Relaxed structures from a DFT study of SiH4 adsorbed on bare TiN(111), ending in Ti

They can include metastable forms and reference structures, such as a clean host or a free molecule. Learned potentials proposed many of the starting structures, and made any amorphous part.

A slab (H4N36O12SiTi48, net moment 5.2 μB), relaxed in r2SCAN+rVV10 with the first 48 atoms held:
101
Lattice="10.3475 0 0 -5.1737 8.9612 0 0 0 25" pbc="T T F"
O 1.725 0 5
O 6.898 0 5
O -0.862 1.494 5
O 4.311 1.494 5
O 1.725 2.987 5
O 6.898 2.987 5
O -0.862 4.481 5
O 4.311 4.481 5
O -3.449 5.974 5
O 1.725 5.974 5
O -0.862 7.468 5
O 4.311 7.468 5
Ti 3.449 0 5.95
Ti 8.623 0 5.95
Ti 0.862 1.494 5.95
Ti 6.036 1.494 5.95
Ti -1.725 2.987 5.95
Ti 3.449 2.987 5.95
Ti 0.862 4.481 5.95
Ti 6.036 4.481 5.95
Ti -1.725 5.974 5.95
Ti 3.449 5.974 5.95
Ti -4.311 7.468 5.95
Ti 0.862 7.468 5.95
N 0 0 7.17
N 5.174 0 7.17
N 2.587 1.494 7.17
N 7.761 1.494 7.17
N 0 2.987 7.17
N 5.174 2.987 7.17
N -2.587 4.481 7.17
N 2.587 4.481 7.17
N 0 5.974 7.17
N 5.174 5.974 7.17
N -2.587 7.468 7.17
N 2.587 7.468 7.17
Ti 1.725 0 8.389
Ti 6.898 0 8.389
Ti -0.862 1.494 8.389
Ti 4.311 1.494 8.389
Ti 1.725 2.987 8.389
Ti 6.898 2.987 8.389
Ti -0.862 4.481 8.389
Ti 4.311 4.481 8.389
Ti -3.449 5.974 8.389
Ti 1.725 5.974 8.389
Ti -0.862 7.468 8.389
Ti 4.311 7.468 8.389
N 3.445 0.003 9.625
N 8.624 0.004 9.623
N 0.865 1.502 9.628
N 6.03 1.499 9.629
N -1.721 2.989 9.629
N 3.453 2.992 9.629
N 0.866 4.485 9.632
N 6.042 4.484 9.633
N -1.722 5.974 9.631
N 3.455 5.978 9.628
N -4.307 7.469 9.627
N 0.858 7.468 9.629
Ti 0.01 0.008 10.848
Ti 5.167 0.001 10.87
Ti 2.587 1.497 10.863
Ti 7.749 1.498 10.853
Ti -0.003 2.991 10.872
Ti 5.172 2.994 10.874
Ti -2.574 4.479 10.88
Ti 2.6 4.488 10.874
Ti -0.005 5.971 10.875
Ti 5.181 5.984 10.875
Ti -2.586 7.46 10.86
Ti 2.58 7.465 10.852
N 1.725 0.004 12.085
N 6.868 0.005 12.063
N -0.862 1.504 12.06
N 4.321 1.509 12.083
N 1.731 3.006 12.078
N 6.908 2.99 12.096
N -0.854 4.47 12.101
N 4.325 4.502 12.091
N -3.446 5.973 12.09
N 1.725 5.977 12.089
N -0.857 7.462 12.086
N 4.315 7.468 12.075
Ti 8.621 0.006 13.129
Ti 3.441 0.008 13.205
Ti 6.043 1.491 13.215
Ti -1.709 2.967 13.239
Ti 3.446 2.985 13.202
Ti 0.871 4.488 13.21
Ti 6.043 4.487 13.214
Ti -1.741 5.998 13.207
Ti 3.46 5.988 13.22
Ti -4.308 7.515 13.236
Ti 0.867 7.484 13.212
Ti 0.889 1.508 13.256
H 2.649 1.518 14.167
H -2.58 7.474 14.192
Si 10.029 0.334 15.114
H 0.557 1.709 15.074
H 10.049 0.193 16.593

A slab (H4N36O12SiTi48, net moment 5 μB), relaxed in r2SCAN+rVV10 with the first 48 atoms held:
101
Lattice="10.3475 0 0 -5.1737 8.9612 0 0 0 25" pbc="T T F"
O 1.72 0 5
O 6.9 0 5
O -0.86 1.49 5
O 4.31 1.49 5
O 1.72 2.99 5
O 6.9 2.99 5
O -0.86 4.48 5
O 4.31 4.48 5
O 1.72 5.97 5
O 6.897 5.97 5
O -0.86 7.47 5
O 4.31 7.47 5
Ti 3.45 0 5.95
Ti 8.62 0 5.95
Ti 0.86 1.49 5.95
Ti 6.04 1.49 5.95
Ti -1.72 2.99 5.95
Ti 3.45 2.99 5.95
Ti 0.86 4.48 5.95
Ti 6.04 4.48 5.95
Ti -1.72 5.97 5.95
Ti 3.45 5.97 5.95
Ti -4.31 7.47 5.95
Ti 0.86 7.47 5.95
N 0 0 7.17
N 5.17 0 7.17
N 2.59 1.49 7.17
N 7.76 1.49 7.17
N 0 2.99 7.17
N 5.17 2.99 7.17
N 2.59 4.48 7.17
N 7.757 4.48 7.17
N 0 5.97 7.17
N 5.17 5.97 7.17
N -2.59 7.47 7.17
N 2.59 7.47 7.17
Ti 1.72 0 8.39
Ti 6.9 0 8.39
Ti -0.86 1.49 8.39
Ti 4.31 1.49 8.39
Ti 1.72 2.99 8.39
Ti 6.9 2.99 8.39
Ti -0.86 4.48 8.39
Ti 4.31 4.48 8.39
Ti 1.72 5.97 8.39
Ti 6.897 5.97 8.39
Ti -0.86 7.47 8.39
Ti 4.31 7.47 8.39
N 3.445 0.003 9.626
N 8.622 0.003 9.628
N 0.86 1.501 9.63
N 6.034 1.498 9.628
N -1.724 2.987 9.631
N 3.452 2.993 9.628
N 0.867 4.484 9.633
N 6.044 4.488 9.634
N -1.721 5.975 9.633
N 3.454 5.975 9.631
N -4.309 7.469 9.629
N 0.862 7.463 9.632
Ti 0.005 0.001 10.857
Ti 2.581 1.5 10.858
Ti 7.747 1.493 10.861
Ti -0.004 2.996 10.868
Ti 5.183 2.999 10.864
Ti -2.576 4.48 10.882
Ti 2.593 4.481 10.877
Ti -0.005 5.969 10.881
Ti 5.183 5.985 10.877
Ti -2.588 7.465 10.855
Ti 2.584 7.466 10.857
Ti 0.003 8.951 10.862
N 4.317 1.508 12.017
N 1.731 0.008 12.087
N 6.87 0.008 12.082
N -0.864 1.501 12.066
N 1.741 3.003 12.087
N 6.902 2.984 12.102
N -0.855 4.467 12.106
N 4.316 4.484 12.098
N -3.442 5.971 12.09
N 1.729 5.973 12.092
N -0.863 7.477 12.096
N 4.311 7.471 12.086
Ti 3.466 0.03 13.22
Ti 8.621 0.007 13.163
Ti 0.862 1.515 13.208
Ti 5.98 1.492 13.23
Ti 3.478 2.963 13.229
Ti 8.614 2.972 13.234
Ti 0.881 4.481 13.212
Ti 6.046 4.485 13.22
Ti -1.735 5.998 13.207
Ti 3.465 5.985 13.222
Ti -4.292 7.513 13.227
Ti 0.877 7.475 13.216
H -2.57 7.474 14.195
H 4.3 1.484 14.373
Si -0.143 0.307 15.108
H 0.828 1.62 15.062
H 10.21 0.171 16.588

A slab (H4N36O12SiTi48, net moment 2.3 μB), relaxed in rev-vdW-DF2 with the first 48 atoms held:
101
Lattice="10.362 0 0 -5.181 8.9737 0 0 0 25.035" pbc="T T F"
O 1.727 0 5.007
O 6.908 0 5.007
O -0.863 1.496 5.007
O 4.317 1.496 5.007
O 1.727 2.991 5.007
O 6.908 2.991 5.007
O -0.863 4.487 5.007
O 4.317 4.487 5.007
O -3.454 5.982 5.007
O 1.727 5.982 5.007
O -0.863 7.479 5.007
O 4.317 7.479 5.007
Ti 3.454 0 5.958
Ti 8.635 0 5.958
Ti 0.863 1.496 5.958
Ti 6.045 1.496 5.958
Ti -1.727 2.991 5.958
Ti 3.454 2.991 5.958
Ti 0.863 4.487 5.958
Ti 6.045 4.487 5.958
Ti -1.727 5.982 5.958
Ti 3.454 5.982 5.958
Ti -4.317 7.479 5.958
Ti 0.863 7.479 5.958
N 0 0 7.18
N 5.181 0 7.18
N 2.591 1.496 7.18
N 7.772 1.496 7.18
N 0 2.991 7.18
N 5.181 2.991 7.18
N -2.591 4.487 7.18
N 2.591 4.487 7.18
N 0 5.982 7.18
N 5.181 5.982 7.18
N -2.591 7.479 7.18
N 2.591 7.479 7.18
Ti 1.727 0 8.401
Ti 6.908 0 8.401
Ti -0.863 1.496 8.401
Ti 4.317 1.496 8.401
Ti 1.727 2.991 8.401
Ti 6.908 2.991 8.401
Ti -0.863 4.487 8.401
Ti 4.317 4.487 8.401
Ti -3.454 5.982 8.401
Ti 1.727 5.982 8.401
Ti -0.863 7.479 8.401
Ti 4.317 7.479 8.401
N 3.456 0.002 9.64
N 8.633 0.001 9.642
N 0.865 1.496 9.639
N 6.045 1.5 9.642
N -1.723 2.99 9.64
N 3.458 3 9.64
N 0.867 4.484 9.639
N 6.049 4.495 9.638
N -1.724 5.982 9.639
N 3.451 5.988 9.641
N -4.317 7.483 9.639
N 0.861 7.482 9.64
Ti 0.004 -0.001 10.889
Ti 5.183 0.009 10.883
Ti 2.596 1.497 10.861
Ti 7.769 1.495 10.88
Ti -0.001 2.982 10.883
Ti 5.187 3.005 10.884
Ti 2.596 4.495 10.889
Ti 7.773 4.479 10.881
Ti 0.008 5.975 10.873
Ti 5.175 5.993 10.864
Ti -2.59 7.476 10.876
Ti 2.579 7.476 10.888
N 1.728 0.004 12.1
N 6.904 0.002 12.124
N 4.338 1.519 12.103
N 9.494 1.497 12.118
N 1.727 2.994 12.111
N 6.919 2.989 12.117
N -0.85 4.472 12.106
N 4.328 4.503 12.108
N -3.451 5.986 12.104
N 1.71 5.992 12.121
N -0.856 7.479 12.083
N 4.301 7.485 12.111
Ti 3.426 0.021 13.211
Ti 8.637 0.014 13.213
Ti 0.897 1.489 13.229
Ti 6.056 1.516 13.22
Ti -1.713 2.994 13.213
Ti 3.45 2.975 13.209
Ti 0.866 4.491 13.21
Ti 6.032 4.516 13.218
Ti -1.706 5.991 13.216
Ti 3.473 5.991 13.212
Ti 0.843 7.495 13.233
Ti 6.055 7.456 13.234
H 2.616 1.523 14.217
H 5.162 5.989 14.219
H -1.633 5.908 15.088
Si -2.311 7.393 15.135
H -2.449 7.495 16.62

A slab (H4N36O12SiTi48, net moment 2 μB), relaxed in vdW-DF2 with the first 48 atoms held:
101
Lattice="10.6041 0 0 -5.3021 9.1834 0 0 0 25.62" pbc="T T F"
O 1.768 0 5.124
O 7.069 0 5.124
O -0.883 1.531 5.124
O 4.418 1.531 5.124
O 1.768 3.061 5.124
O 7.069 3.061 5.124
O -0.883 4.592 5.124
O 4.418 4.592 5.124
O -3.535 6.122 5.124
O 1.768 6.122 5.124
O -0.883 7.653 5.124
O 4.418 7.653 5.124
Ti 3.534 0 6.098
Ti 8.837 0 6.098
Ti 0.883 1.531 6.098
Ti 6.186 1.531 6.098
Ti -1.768 3.061 6.098
Ti 3.534 3.061 6.098
Ti 0.883 4.592 6.098
Ti 6.186 4.592 6.098
Ti -1.768 6.122 6.098
Ti 3.534 6.122 6.098
Ti -4.418 7.653 6.098
Ti 0.883 7.653 6.098
N 0 0 7.348
N 5.302 0 7.348
N 2.651 1.531 7.348
N 7.953 1.531 7.348
N 0 3.061 7.348
N 5.302 3.061 7.348
N -2.651 4.592 7.348
N 2.651 4.592 7.348
N 0 6.122 7.348
N 5.302 6.122 7.348
N -2.651 7.653 7.348
N 2.651 7.653 7.348
Ti 1.768 0 8.597
Ti 7.069 0 8.597
Ti -0.883 1.531 8.597
Ti 4.418 1.531 8.597
Ti 1.768 3.061 8.597
Ti 7.069 3.061 8.597
Ti -0.883 4.592 8.597
Ti 4.418 4.592 8.597
Ti -3.535 6.122 8.597
Ti 1.768 6.122 8.597
Ti -0.883 7.653 8.597
Ti 4.418 7.653 8.597
N 3.535 0 9.864
N 8.836 0 9.863
N 0.885 1.53 9.862
N 6.186 1.533 9.864
N -1.764 3.062 9.862
N 3.537 3.067 9.861
N 0.886 4.59 9.861
N 6.19 4.599 9.86
N -1.765 6.123 9.863
N 3.533 6.126 9.862
N -4.417 7.656 9.863
N 0.881 7.656 9.863
Ti 5.301 0.008 11.136
Ti 2.656 1.528 11.111
Ti 7.951 1.531 11.127
Ti 0 3.052 11.132
Ti 5.307 3.073 11.133
Ti 2.657 4.597 11.137
Ti 7.955 4.586 11.135
Ti 0.005 6.116 11.128
Ti 5.295 6.133 11.115
Ti -2.649 7.646 11.136
Ti 2.641 7.65 11.136
Ti -5.296 9.181 11.142
N 1.77 0.001 12.39
N 7.066 0.001 12.402
N 9.715 1.532 12.395
N 4.44 1.553 12.385
N 1.766 3.064 12.39
N 7.081 3.057 12.394
N -0.874 4.58 12.393
N 4.427 4.605 12.387
N -3.53 6.125 12.393
N 1.751 6.13 12.396
N -0.877 7.651 12.372
N 4.399 7.658 12.392
Ti 3.508 0.019 13.534
Ti 8.839 0.015 13.516
Ti 0.91 1.526 13.536
Ti 6.201 1.553 13.524
Ti 3.531 3.043 13.514
Ti -1.752 3.059 13.518
Ti 0.888 4.598 13.512
Ti 6.167 4.609 13.522
Ti 3.547 6.128 13.519
Ti 6.19 7.629 13.549
Ti 0.872 7.67 13.537
Ti -1.744 6.131 13.553
H 2.665 1.569 14.504
H 5.276 6.115 14.504
H -1.739 6.129 15.448
Si -2.399 7.596 15.48
H -2.564 7.7 16.953

A slab (H4N36O12SiTi48, net moment 3.4 μB), relaxed in RPBE with the first 48 atoms held:
101
Lattice="10.4686 0 0 -5.2343 9.066 0 0 0 25.2925" pbc="T T F"
O 1.745 0 5.059
O 6.979 0 5.059
O -0.872 1.512 5.059
O 4.361 1.512 5.059
O 1.745 3.022 5.059
O 6.979 3.022 5.059
O -0.872 4.533 5.059
O 4.361 4.533 5.059
O -3.489 6.044 5.059
O 1.745 6.044 5.059
O -0.872 7.555 5.059
O 4.361 7.555 5.059
Ti 3.489 0 6.02
Ti 8.724 0 6.02
Ti 0.872 1.512 6.02
Ti 6.107 1.512 6.02
Ti -1.745 3.022 6.02
Ti 3.489 3.022 6.02
Ti 0.872 4.533 6.02
Ti 6.107 4.533 6.02
Ti -1.745 6.044 6.02
Ti 3.489 6.044 6.02
Ti -4.361 7.555 6.02
Ti 0.872 7.555 6.02
N 0 0 7.254
N 5.234 0 7.254
N 2.617 1.512 7.254
N 7.852 1.512 7.254
N 0 3.022 7.254
N 5.234 3.022 7.254
N -2.617 4.533 7.254
N 2.617 4.533 7.254
N 0 6.044 7.254
N 5.234 6.044 7.254
N -2.617 7.555 7.254
N 2.617 7.555 7.254
Ti 1.745 0 8.487
Ti 6.979 0 8.487
Ti -0.872 1.512 8.487
Ti 4.361 1.512 8.487
Ti 1.745 3.022 8.487
Ti 6.979 3.022 8.487
Ti -0.872 4.533 8.487
Ti 4.361 4.533 8.487
Ti -3.489 6.044 8.487
Ti 1.745 6.044 8.487
Ti -0.872 7.555 8.487
Ti 4.361 7.555 8.487
N 3.491 0.002 9.74
N 8.723 0.001 9.742
N 0.874 1.511 9.739
N 6.108 1.515 9.742
N -1.741 3.022 9.74
N 3.494 3.03 9.739
N 0.876 4.53 9.739
N 6.111 4.541 9.737
N -1.741 6.044 9.739
N 3.487 6.049 9.74
N -4.361 7.56 9.739
N 0.87 7.559 9.74
Ti 5.236 0.009 10.997
Ti 2.622 1.512 10.972
Ti 7.85 1.511 10.994
Ti -0.001 3.014 10.997
Ti 5.24 3.036 10.998
Ti 2.623 4.541 11.002
Ti 7.853 4.526 10.996
Ti 0.008 6.037 10.987
Ti 5.228 6.054 10.975
Ti -2.616 7.551 10.988
Ti 2.606 7.552 11.002
Ti -5.229 9.065 11.005
N 1.746 0.004 12.227
N 6.976 0.003 12.248
N 4.381 1.535 12.228
N 9.592 1.513 12.242
N 1.745 3.026 12.234
N 6.99 3.02 12.241
N -0.86 4.521 12.231
N 4.372 4.549 12.231
N -3.486 6.047 12.23
N 1.728 6.053 12.243
N -0.864 7.556 12.21
N 4.346 7.561 12.235
Ti 3.458 0.022 13.346
Ti 8.728 0.013 13.349
Ti -1.729 3.026 13.347
Ti 3.484 3.005 13.342
Ti 0.876 4.54 13.342
Ti 6.09 4.562 13.349
Ti 3.511 6.052 13.344
Ti 0.906 1.506 13.363
Ti 6.119 1.532 13.355
Ti -1.723 6.056 13.357
Ti 6.119 7.531 13.368
Ti 0.856 7.573 13.367
H 2.642 1.544 14.359
H 5.211 6.049 14.36
H -1.655 5.994 15.246
Si -2.336 7.48 15.285
H -2.471 7.578 16.775
